Relaxed structures: P63/mcm Ti5Si3(0001) on Fddd TiSi2(010)

3 cells of Ti5Si3(0001) on 7 of TiSi2(010), with [01-10] along [501]; the film is strained by +0.9% and −1.9% in the plane and +0.3% along its normal. The learned potential PET-MAD placed the film on the substrate, for up to three pairs of terminations. DFT then relaxed up to 6 Å on each side of the interface, with the rest of the substrate held and the rest of the film rigid, and the same atoms of each slab alone.

The interface (129 Si and 117 Ti atoms), relaxed in r2SCAN+rVV10:
246
Lattice="-11.9431 4.2541 0 -9.5545 -8.5082 0 0 0 38.4" pbc="T T F"
Si -10.759 -6.393 7.396
Si -17.925 -2.139 7.396
Si -13.148 -2.139 7.396
Si -8.37 -2.139 7.396
Si -3.593 -2.139 7.396
Si -10.759 2.115 7.396
Si -5.982 2.115 7.396
Ti -16.715 -4.256 7.93
Ti -11.938 -4.256 7.93
Ti -7.161 -4.256 7.93
Ti -14.327 -0.002 7.93
Ti -9.549 -0.002 7.93
Ti -4.772 -0.002 7.93
Ti -11.938 4.252 7.93
Si -13.137 -6.378 8.672
Si -8.36 -6.378 8.672
Si -15.526 -2.124 8.672
Si -10.749 -2.124 8.672
Si -5.972 -2.124 8.672
Si -13.137 2.13 8.672
Si -8.36 2.13 8.672
Si -19.107 -4.254 9.075
Si -14.33 -4.254 9.075
Si -9.553 -4.254 9.075
Si -4.775 -4.254 9.075
Si -11.941 0.001 9.075
Si -7.164 0 9.075
Si -2.387 0 9.075
Ti -10.751 -6.38 10.003
Ti -17.917 -2.126 10.003
Ti -13.14 -2.126 10.003
Ti -8.362 -2.126 10.003
Ti -3.585 -2.126 10.003
Ti -10.751 2.128 10.003
Ti -5.974 2.128 10.003
Si -16.721 -4.253 10.686
Si -11.944 -4.253 10.686
Si -7.167 -4.253 10.686
Si -14.332 0.001 10.686
Si -9.555 0.001 10.686
Si -4.778 0.001 10.686
Si -0.001 0.001 10.686
Si -13.141 -6.382 11.243
Si -8.364 -6.382 11.243
Si -15.53 -2.128 11.243
Si -10.752 -2.128 11.243
Si -5.975 -2.128 11.243
Si -13.141 2.126 11.243
Si -8.364 2.126 11.243
Ti -19.109 -4.253 11.976
Ti -14.331 -4.253 11.976
Ti -9.554 -4.253 11.976
Ti -4.777 -4.253 11.976
Ti -11.943 0.001 11.976
Ti -7.166 0.001 11.976
Ti -2.388 0.001 11.976
Si -10.749 -6.381 12.701
Si -17.915 -2.127 12.701
Si -13.137 -2.127 12.701
Si -8.36 -2.127 12.701
Si -3.583 -2.127 12.701
Si -10.749 2.127 12.701
Si -5.972 2.127 12.701
Si -16.72 -4.254 13.322
Si -11.943 -4.254 13.322
Si -7.166 -4.254 13.322
Si -14.332 0 13.322
Si -9.555 0 13.322
Si -4.777 0 13.322
Si 0 0 13.322
Ti -15.529 -2.124 14.042
Ti -8.361 2.119 14.05
Ti -13.123 -6.374 14.071
Ti -8.355 -6.392 14.145
Ti -10.77 -2.124 14.073
Ti -5.995 -2.103 14.12
Ti -13.133 2.116 14.083
Si -16.725 -0.006 14.639
Si -2.366 0.007 14.647
Si -14.314 -4.25 14.7
Si -9.565 -4.245 14.68
Si -19.11 -4.275 14.819
Si -11.945 0.007 14.796
Si -7.219 -0.008 14.805
Si -5.988 2.092 15.203
Si -3.595 -2.101 15.345
Si -10.717 -6.4 15.417
Si -17.922 -2.134 15.412
Si -13.163 -2.1 15.367
Si -8.396 -2.114 15.425
Si -10.735 2.111 15.403
Ti -16.689 -4.262 16.074
Ti -11.932 -4.235 16.124
Ti -14.35 0.024 16.146
Ti -7.203 -4.286 16.198
Ti -4.765 0.016 16.177
Ti -11.894 4.224 16.219
Ti -9.585 -0.008 16.276
Si -15.557 -2.091 16.82
Si -10.84 -2.075 16.787
Si -8.336 2.099 16.76
Si -13.053 -6.344 16.853
Si -6.111 -2.029 16.919
Si -13.111 2.087 16.895
Si -4.832 -4.149 17.029
Si -9.56 -4.379 17.084
Si -14.341 -4.078 17.144
Si -2.398 0.033 17.053
Si -8.327 -6.478 17.229
Si -18.895 -4.324 17.355
Si -11.971 -0.033 17.381
Ti -15.453 -6.343 17.724
Ti -3.546 -2.042 18.103
Si -7.563 0.21 18.099
Ti -8.522 -2.189 18.217
Ti -10.747 2.097 18.226
Ti -10.852 -6.445 18.333
Ti -13.205 -2.078 18.25
Ti -17.826 -2.045 18.383
Si -6.468 -3.691 18.746
Si -11.004 -3.591 18.745
Si -16.28 -4.133 18.755
Si -15.392 -0.557 18.781
Si -1.052 -0.606 18.875
Si -3.985 0.771 19.019
Ti -13.199 -4.949 19.087
Si -9.991 -0.273 19.075
Ti -20.23 -3.907 19.323
Ti -8.604 -4.936 19.388
Ti -5.763 -1.232 19.368
Ti -13.32 0.916 19.366
Ti -6.284 2.032 19.817
Si -10.929 -4.978 20.739
Si -3.672 -3.261 20.735
Si -7.632 -2.725 20.718
Si -8.662 2.352 20.763
Ti -10.129 -2.304 20.873
Si -12.377 -1.051 20.887
Ti -2.898 -0.828 20.919
Ti -7.876 -0.153 20.927
Si -7.435 -6.597 21.013
Ti -5.814 -4.685 21.044
Si -14.773 -4.289 21.041
Ti -14.954 -1.633 20.996
Si -12.273 2.884 20.98
Ti -10.082 -7.313 21.095
Ti -17.255 -3.711 21.076
Ti -10.688 0.89 21.182
Ti -12.979 -6.411 21.255
Si -5.217 0.303 21.312
Ti -12.621 -3.372 21.984
Ti -19.795 -4.673 22.143
Ti -5.548 -2.01 22.141
Ti -8.697 -4.67 22.159
Ti -13.449 0.925 22.159
Ti -15.956 -6.167 22.27
Si -10.446 -3.227 23.448
Ti -8.314 -1.893 23.449
Si -3.258 -1.841 23.447
Si -13.797 -1.358 23.393
Ti -16.02 -0.095 23.423
Si -6.681 0.047 23.428
Si -9.019 -6.974 23.5
Ti -11.258 -5.747 23.493
Si -13.765 -5.315 23.486
Si -6.581 -3.927 23.528
Ti -15.439 -3.322 23.489
Ti -18.371 -2.219 23.508
Ti -11.234 -0.782 23.503
Ti -1.143 -0.426 23.487
Ti -8.902 1.33 23.515
Si -11.384 1.801 23.522
Si -17.608 -4.654 23.559
Ti -4.065 0.6 23.608
Ti -12.692 -3.296 24.731
Ti -15.87 -6.177 24.779
Ti -19.864 -4.711 24.777
Ti -8.711 -4.716 24.755
Ti -5.518 -1.884 24.757
Ti -13.486 0.918 24.751
Ti -10.149 -7.219 26.043
Si -7.552 -6.709 26.043
Ti -13.099 -6.157 26.044
Si -10.964 -4.787 26.044
Ti -5.933 -4.739 26.044
Si -14.801 -4.125 26.043
Ti -17.277 -3.69 26.044
Si -3.798 -3.369 26.044
Si -7.635 -2.707 26.043
Ti -10.111 -2.272 26.044
Ti -14.926 -1.547 26.043
Si -12.329 -1.037 26.043
Ti -2.946 -0.854 26.044
Ti -7.76 -0.129 26.043
Si -5.163 0.381 26.043
Ti -10.71 0.933 26.044
Si -8.575 2.303 26.044
Si -12.412 2.965 26.043
Ti -15.867 -6.153 27.324
Ti -19.86 -4.72 27.325
Ti -8.701 -4.735 27.324
Ti -12.694 -3.302 27.325
Ti -5.528 -1.884 27.325
Ti -13.478 0.937 27.324
Si -9.041 -6.996 28.606
Ti -11.273 -5.765 28.571
Si -13.771 -5.32 28.604
Si -17.601 -4.672 28.594
Si -6.606 -3.902 28.604
Ti -15.465 -3.289 28.564
Si -10.435 -3.254 28.594
Ti -18.385 -2.222 28.558
Ti -8.3 -1.872 28.564
Si -3.269 -1.836 28.594
Si -13.818 -1.324 28.606
Ti -11.219 -0.804 28.558
Ti -1.134 -0.454 28.564
Ti -16.05 -0.093 28.571
Si -6.652 0.094 28.606
Ti -4.054 0.614 28.558
Ti -8.885 1.325 28.571
Si -11.383 1.77 28.604
Ti -15.883 -6.14 30.016
Ti -19.847 -4.735 30.017
Ti -8.717 -4.722 30.016
Ti -12.681 -3.317 30.017
Ti -5.515 -1.899 30.017
Ti -13.494 0.951 30.016
Ti -10.196 -7.232 30.966
Si -7.543 -6.704 31.048
Ti -13.072 -6.184 30.996
Ti -5.906 -4.766 30.996
Ti -17.272 -3.652 31.004
Ti -10.106 -2.234 31.004
Ti -14.973 -1.56 30.966
Si -12.32 -1.032 31.048
Ti -2.94 -0.816 31.004
Ti -7.807 -0.142 30.966
Si -5.155 0.386 31.048
Ti -10.683 0.906 30.996
Si -10.972 -4.822 31.133
Si -14.813 -4.103 31.094
Si -7.647 -2.684 31.094
Si -15.75 0.851 31.133
Si -8.584 2.269 31.133
Si -12.424 2.988 31.094

The strained slab of P63/mcm Ti5Si3(0001) alone (45 Si and 75 Ti atoms), relaxed in r2SCAN+rVV10:
120
Lattice="-11.9431 4.2541 0 -9.5545 -8.5082 0 0 0 25.6" pbc="T T F"
Ti -15.877 -6.136 7.05
Ti -19.856 -4.728 7.051
Ti -8.711 -4.718 7.05
Ti -12.69 -3.31 7.051
Ti -5.524 -1.892 7.051
Ti -13.488 0.954 7.05
Si -7.577 -6.713 8.205
Si -10.982 -4.806 8.211
Si -14.819 -4.122 8.212
Si -3.816 -3.388 8.211
Si -7.653 -2.704 8.212
Si -12.354 -1.041 8.205
Si -5.188 0.377 8.205
Si -8.593 2.285 8.211
Si -12.43 2.968 8.212
Ti -10.141 -7.225 8.523
Ti -13.144 -6.131 8.497
Ti -5.978 -4.713 8.497
Ti -17.321 -3.742 8.479
Ti -10.155 -2.324 8.479
Ti -14.918 -1.553 8.523
Ti -2.989 -0.906 8.479
Ti -7.752 -0.135 8.523
Ti -10.755 0.96 8.497
Ti -15.883 -6.16 9.561
Ti -19.878 -4.721 9.562
Ti -8.717 -4.742 9.561
Ti -12.712 -3.303 9.562
Ti -5.546 -1.885 9.562
Ti -13.495 0.93 9.561
Si -9.079 -7.005 10.922
Ti -11.289 -5.755 10.872
Si -13.776 -5.336 10.919
Si -17.613 -4.669 10.916
Si -6.61 -3.918 10.919
Ti -15.475 -3.313 10.87
Si -10.448 -3.251 10.916
Ti -18.429 -2.236 10.864
Ti -8.309 -1.895 10.87
Si -3.282 -1.833 10.916
Si -13.857 -1.333 10.922
Ti -11.263 -0.818 10.864
Ti -1.143 -0.477 10.87
Ti -16.066 -0.083 10.872
Si -6.691 0.085 10.922
Ti -4.097 0.601 10.864
Ti -8.9 1.335 10.872
Si -11.387 1.754 10.919
Ti -15.884 -6.159 12.157
Ti -19.876 -4.723 12.157
Ti -8.718 -4.741 12.157
Ti -12.71 -3.305 12.157
Ti -5.544 -1.887 12.157
Ti -13.496 0.931 12.157
Ti -10.165 -7.222 13.445
Si -7.568 -6.712 13.445
Ti -13.115 -6.16 13.446
Si -10.98 -4.79 13.447
Ti -5.949 -4.742 13.446
Si -14.817 -4.128 13.445
Ti -17.293 -3.693 13.446
Si -3.814 -3.372 13.447
Si -7.651 -2.71 13.445
Ti -10.127 -2.275 13.446
Ti -14.942 -1.55 13.445
Si -12.345 -1.04 13.445
Ti -2.962 -0.857 13.446
Ti -7.776 -0.132 13.445
Si -5.179 0.378 13.445
Ti -10.726 0.93 13.446
Si -8.592 2.3 13.447
Si -12.428 2.962 13.445
Ti -15.883 -6.156 14.726
Ti -19.876 -4.723 14.727
Ti -8.717 -4.738 14.726
Ti -12.71 -3.305 14.727
Ti -5.544 -1.887 14.727
Ti -13.494 0.934 14.726
Si -9.057 -6.999 16.008
Ti -11.289 -5.768 15.973
Si -13.788 -5.323 16.006
Si -17.617 -4.675 15.996
Si -6.622 -3.905 16.006
Ti -15.482 -3.292 15.966
Si -10.451 -3.257 15.996
Ti -18.401 -2.225 15.96
Ti -8.316 -1.875 15.966
Si -3.285 -1.839 15.996
Si -13.834 -1.327 16.008
Ti -11.236 -0.807 15.96
Ti -1.15 -0.456 15.966
Ti -16.067 -0.096 15.973
Si -6.668 0.091 16.008
Ti -4.07 0.611 15.96
Ti -8.901 1.322 15.973
Si -11.399 1.767 16.006
Ti -15.899 -6.143 17.419
Ti -19.863 -4.738 17.419
Ti -8.733 -4.725 17.419
Ti -12.697 -3.32 17.419
Ti -5.531 -1.902 17.419
Ti -13.51 0.947 17.419
Ti -10.212 -7.235 18.368
Ti -13.088 -6.187 18.398
Ti -5.922 -4.769 18.398
Ti -17.288 -3.655 18.407
Ti -10.122 -2.237 18.407
Ti -14.989 -1.563 18.368
Ti -2.956 -0.819 18.407
Ti -7.823 -0.145 18.368
Ti -10.699 0.903 18.398
Si -7.559 -6.707 18.45
Si -10.988 -4.825 18.535
Si -14.829 -4.106 18.496
Si -7.663 -2.688 18.496
Si -12.337 -1.035 18.45
Si -5.171 0.383 18.45
Si -15.766 0.848 18.535
Si -8.6 2.266 18.535
Si -12.44 2.985 18.496

The interface (129 Si and 117 Ti atoms), relaxed in r2SCAN+rVV10:
246
Lattice="-11.9431 4.2541 0 -9.5545 -8.5082 0 0 0 38.4" pbc="T T F"
Si -10.759 -6.393 6.932
Si -17.925 -2.139 6.932
Si -13.148 -2.139 6.932
Si -8.37 -2.139 6.932
Si -3.593 -2.139 6.932
Si -10.759 2.115 6.932
Si -5.982 2.115 6.932
Ti -16.715 -4.256 7.466
Ti -11.938 -4.256 7.466
Ti -7.161 -4.256 7.466
Ti -14.327 -0.002 7.466
Ti -9.549 -0.002 7.466
Ti -4.772 -0.002 7.466
Ti -11.938 4.252 7.466
Si -13.137 -6.378 8.208
Si -8.36 -6.378 8.208
Si -15.526 -2.124 8.208
Si -10.749 -2.124 8.208
Si -5.972 -2.124 8.208
Si -13.137 2.13 8.208
Si -8.36 2.13 8.208
Si -19.107 -4.254 8.612
Si -14.33 -4.254 8.612
Si -9.553 -4.254 8.612
Si -4.775 -4.254 8.612
Si -11.941 0.001 8.612
Si -7.164 0 8.612
Si -2.387 0 8.612
Ti -10.751 -6.38 9.54
Ti -17.917 -2.126 9.54
Ti -13.14 -2.126 9.54
Ti -8.362 -2.126 9.54
Ti -3.585 -2.126 9.54
Ti -10.751 2.128 9.54
Ti -5.974 2.128 9.54
Si -16.721 -4.253 10.222
Si -11.944 -4.253 10.222
Si -7.167 -4.253 10.222
Si -14.332 0.001 10.222
Si -9.555 0.001 10.222
Si -4.778 0.001 10.222
Si -0.001 0.001 10.222
Si -13.141 -6.382 10.78
Si -8.364 -6.382 10.78
Si -15.53 -2.128 10.78
Si -10.752 -2.128 10.78
Si -5.975 -2.128 10.78
Si -13.141 2.126 10.78
Si -8.364 2.126 10.78
Ti -19.109 -4.253 11.513
Ti -14.331 -4.253 11.513
Ti -9.554 -4.253 11.513
Ti -4.777 -4.253 11.513
Ti -11.943 0.001 11.513
Ti -7.166 0.001 11.513
Ti -2.388 0.001 11.513
Si -10.749 -6.381 12.237
Si -17.915 -2.127 12.237
Si -13.137 -2.127 12.237
Si -8.36 -2.127 12.237
Si -3.583 -2.127 12.237
Si -10.749 2.127 12.237
Si -5.972 2.127 12.237
Si -16.72 -4.254 12.859
Si -11.943 -4.254 12.859
Si -7.166 -4.254 12.859
Si -14.332 0 12.859
Si -9.555 0 12.859
Si -4.777 0 12.859
Si 0 0 12.859
Ti -13.143 -6.382 13.623
Ti -8.339 -6.397 13.611
Ti -15.506 -2.145 13.612
Ti -10.743 -2.116 13.619
Ti -5.981 -2.122 13.616
Ti -13.142 2.135 13.621
Ti -8.374 2.128 13.554
Si -9.555 -4.261 14.119
Si -4.774 -4.246 14.231
Si -7.18 0.011 14.248
Si -19.099 -4.264 14.329
Si -11.948 -0.013 14.314
Si -2.387 0.006 14.311
Si -14.336 -4.265 14.368
Si -15.542 -6.36 14.939
Si -10.744 -6.4 14.906
Si -13.139 -2.162 14.884
Si -17.874 -2.146 14.907
Si -8.36 -2.109 14.921
Si -3.598 -2.086 14.93
Si -10.801 2.115 14.896
Ti -14.342 -0.014 15.534
Ti -4.816 0.006 15.584
Ti -21.47 -4.247 15.668
Ti -11.904 -4.233 15.734
Ti -7.109 -4.241 15.695
Ti -9.585 -0.002 15.735
Ti -16.704 -4.251 15.757
Si -8.518 2.216 16.069
Si -13.195 -6.268 16.212
Si -13.244 2.129 16.3
Si -8.234 -6.455 16.353
Si -9.498 -4.186 16.449
Si -15.429 -2.174 16.405
Si -10.865 -2.01 16.419
Si -5.98 -2.106 16.496
Si -16.584 -0.084 16.651
Si -7.118 0.002 16.754
Si -12.125 0.026 16.888
Si -19.162 -4.306 17.07
Si -14.406 -4.205 17.222
Ti -10.497 -6.333 17.609
Si -3.356 0.517 17.65
Ti -17.859 -2.136 17.698
Ti -3.612 -1.987 17.744
Ti -8.461 -2.085 17.802
Ti -10.995 2.143 17.806
Ti -5.782 1.965 17.869
Si -1.176 -0.496 18.047
Ti -13.157 -2.12 18.135
Si -14.47 0.062 18.053
Si -8.07 -4.752 18.234
Si -10.968 -3.592 18.268
Si -16.821 -4.471 18.434
Si -10.201 -0.197 18.431
Ti -8.355 1.485 18.398
Ti -12.698 -5.569 18.72
Ti -5.744 -3.744 18.688
Si -6.257 -1.028 18.839
Si -19.193 -4.929 19.591
Si -15.514 -1.554 19.679
Si -12.116 0.392 19.98
Si -10.666 -7.254 20.142
Ti -14.701 -4.064 20.083
Si -8.381 -0.418 20.141
Ti -3.314 -0.071 20.117
Ti -9.827 -4.813 20.214
Ti -10.474 -1.813 20.269
Ti -12.369 2.964 20.347
Si -14.474 -6.579 20.353
Si -7.248 -5.353 20.358
Si -12.207 -3.586 20.352
Ti -17.481 -3.038 20.426
Ti -7.551 -2.787 20.438
Si -4.854 -2.116 20.393
Ti -14.605 0.953 20.362
Ti -7.351 2.612 20.539
Ti -9.982 1.387 21.122
Ti -20.283 -3.208 21.27
Ti -13.339 -1.524 21.294
Ti -6.131 -0.074 21.293
Ti -5.127 -4.449 21.405
Ti -12.373 -5.825 21.459
Si -13.548 -3.818 22.62
Si -11.102 -0.766 22.611
Si -10.126 -5.816 22.686
Ti -10.932 -3.353 22.708
Ti -15.788 -2.633 22.717
Si -6.339 -2.418 22.728
Si -18.273 -2.166 22.733
Ti -8.591 -1.17 22.695
Ti -1.463 0.217 22.662
Si -3.968 0.686 22.655
Ti -12.774 1.226 22.682
Si -11.179 3.2 22.73
Ti -15.205 -5.77 22.804
Ti -18.146 -4.734 22.813
Ti -8.016 -4.397 22.782
Ti -3.739 -1.882 22.763
Si -14.917 -0.092 22.807
Si -7.799 1.327 22.764
Ti -10.05 1.232 23.947
Ti -8.422 -7.278 23.962
Ti -12.419 -5.819 23.988
Ti -5.247 -4.413 24.008
Ti -13.181 -1.604 23.96
Ti -6.023 -0.158 23.97
Si -10.684 -7.317 25.273
Si -14.521 -6.654 25.272
Si -7.355 -5.236 25.272
Si -19.215 -4.985 25.271
Ti -9.832 -4.801 25.272
Ti -14.646 -4.076 25.272
Si -12.049 -3.566 25.271
Ti -17.596 -3.014 25.272
Ti -7.48 -2.658 25.272
Si -4.883 -2.148 25.271
Si -15.461 -1.645 25.273
Ti -10.43 -1.596 25.272
Si -8.296 -0.227 25.273
Ti -3.265 -0.178 25.272
Si -12.132 0.436 25.272
Ti -14.609 0.871 25.272
Ti -7.443 2.289 25.272
Ti -12.258 3.014 25.272
Ti -8.422 -7.265 26.545
Ti -12.414 -5.831 26.55
Ti -5.249 -4.413 26.55
Ti -13.199 -1.593 26.545
Ti -6.033 -0.175 26.545
Ti -10.026 1.259 26.55
Ti -15.181 -5.826 27.818
Si -10.135 -5.786 27.799
Ti -18.124 -4.763 27.829
Ti -8.015 -4.408 27.818
Si -13.559 -3.837 27.801
Ti -10.958 -3.345 27.829
Ti -15.777 -2.61 27.835
Si -6.393 -2.42 27.801
Si -18.28 -2.195 27.81
Ti -3.792 -1.927 27.829
Ti -8.612 -1.192 27.835
Si -11.114 -0.777 27.81
Si -14.912 -0.114 27.799
Ti -1.446 0.226 27.835
Si -3.948 0.641 27.81
Ti -12.793 1.264 27.818
Si -7.747 1.305 27.799
Si -11.171 3.253 27.801
Ti -12.409 -5.831 29.095
Ti -5.243 -4.413 29.095
Ti -10.02 1.259 29.095
Ti -8.436 -7.259 29.242
Ti -13.214 -1.587 29.242
Ti -6.048 -0.169 29.242
Ti -9.843 -4.759 30.203
Ti -14.681 -4.1 30.174
Ti -17.565 -3.018 30.204
Ti -7.515 -2.682 30.174
Ti -10.4 -1.6 30.204
Ti -3.234 -0.182 30.204
Ti -14.621 0.913 30.203
Ti -7.455 2.331 30.203
Ti -12.292 2.99 30.174
Si -14.501 -6.649 30.416
Si -7.335 -5.231 30.416
Si -19.242 -5.001 30.407
Si -12.076 -3.583 30.407
Si -4.91 -2.165 30.407
Si -12.112 0.441 30.416
Si -10.695 -7.293 30.464
Si -15.473 -1.621 30.464
Si -8.307 -0.203 30.464
Ti -12.42 -5.811 31.588
Ti -5.254 -4.392 31.588
Ti -10.032 1.28 31.588

The strained slab of P63/mcm Ti5Si3(0001) alone (45 Si and 75 Ti atoms), relaxed in r2SCAN+rVV10:
120
Lattice="-11.9431 4.2541 0 -9.5545 -8.5082 0 0 0 25.92" pbc="T T F"
Ti -12.406 -5.829 6.621
Ti -5.24 -4.411 6.621
Ti -10.017 1.261 6.621
Si -10.685 -7.341 7.725
Si -15.462 -1.669 7.725
Si -8.296 -0.251 7.725
Si -14.522 -6.64 7.767
Si -7.357 -5.222 7.767
Si -19.193 -4.99 7.774
Si -12.027 -3.572 7.774
Si -4.861 -2.154 7.774
Si -12.134 0.45 7.767
Ti -9.855 -4.837 8.016
Ti -17.595 -2.992 8.028
Ti -10.429 -1.574 8.028
Ti -3.264 -0.156 8.028
Ti -14.632 0.836 8.017
Ti -7.466 2.253 8.016
Ti -14.63 -4.097 8.054
Ti -7.464 -2.679 8.054
Ti -12.241 2.993 8.054
Ti -8.421 -7.271 8.959
Ti -13.198 -1.599 8.959
Ti -6.033 -0.181 8.959
Ti -12.399 -5.833 9.109
Ti -5.233 -4.415 9.109
Ti -10.01 1.257 9.109
Ti -15.168 -5.835 10.392
Si -10.127 -5.796 10.43
Ti -18.118 -4.772 10.386
Ti -8.002 -4.417 10.392
Si -13.544 -3.843 10.429
Ti -10.952 -3.354 10.386
Ti -15.766 -2.61 10.376
Si -6.379 -2.425 10.429
Si -18.273 -2.198 10.417
Ti -3.787 -1.936 10.386
Ti -8.601 -1.192 10.376
Si -11.107 -0.78 10.417
Si -14.904 -0.124 10.43
Ti -1.435 0.226 10.376
Si -3.942 0.638 10.417
Ti -12.779 1.255 10.392
Si -7.738 1.294 10.43
Si -11.156 3.247 10.429
Ti -8.414 -7.274 11.679
Ti -12.407 -5.838 11.666
Ti -5.241 -4.42 11.666
Ti -13.191 -1.602 11.679
Ti -6.026 -0.184 11.679
Ti -10.018 1.252 11.666
Si -10.676 -7.323 12.962
Si -14.513 -6.661 12.961
Si -7.347 -5.243 12.961
Si -19.207 -4.991 12.961
Ti -9.823 -4.807 12.962
Ti -14.638 -4.083 12.961
Si -12.041 -3.573 12.961
Ti -17.588 -3.02 12.962
Ti -7.472 -2.665 12.961
Si -4.875 -2.155 12.961
Si -15.453 -1.651 12.962
Ti -10.422 -1.602 12.962
Si -8.287 -0.233 12.962
Ti -3.256 -0.184 12.962
Si -12.124 0.429 12.961
Ti -14.601 0.865 12.962
Ti -7.435 2.283 12.962
Ti -12.249 3.007 12.961
Ti -8.414 -7.271 14.235
Ti -12.406 -5.838 14.239
Ti -5.241 -4.42 14.239
Ti -13.191 -1.599 14.235
Ti -6.025 -0.181 14.235
Ti -10.018 1.253 14.239
Ti -15.173 -5.832 15.508
Si -10.127 -5.792 15.488
Ti -18.115 -4.769 15.519
Ti -8.007 -4.414 15.508
Si -13.551 -3.844 15.49
Ti -10.95 -3.351 15.519
Ti -15.769 -2.616 15.524
Si -6.385 -2.426 15.49
Si -18.272 -2.202 15.5
Ti -3.784 -1.933 15.519
Ti -8.604 -1.198 15.524
Si -11.106 -0.784 15.5
Si -14.904 -0.12 15.488
Ti -1.438 0.22 15.524
Si -3.94 0.634 15.5
Ti -12.784 1.258 15.508
Si -7.739 1.298 15.488
Si -11.162 3.246 15.49
Ti -12.401 -5.837 16.785
Ti -5.235 -4.419 16.785
Ti -10.012 1.253 16.785
Ti -8.428 -7.266 16.932
Ti -13.205 -1.593 16.932
Ti -6.04 -0.175 16.932
Ti -9.835 -4.766 17.892
Ti -14.673 -4.107 17.863
Ti -17.557 -3.024 17.894
Ti -7.507 -2.689 17.863
Ti -10.391 -1.606 17.894
Ti -3.225 -0.188 17.894
Ti -14.613 0.906 17.892
Ti -7.447 2.325 17.892
Ti -12.284 2.983 17.863
Si -14.493 -6.655 18.106
Si -7.327 -5.237 18.106
Si -19.233 -5.007 18.096
Si -12.068 -3.589 18.096
Si -4.902 -2.171 18.096
Si -12.104 0.435 18.106
Si -10.687 -7.3 18.154
Si -15.465 -1.628 18.154
Si -8.299 -0.21 18.154
Ti -12.412 -5.817 19.278
Ti -5.246 -4.399 19.278
Ti -10.023 1.273 19.278
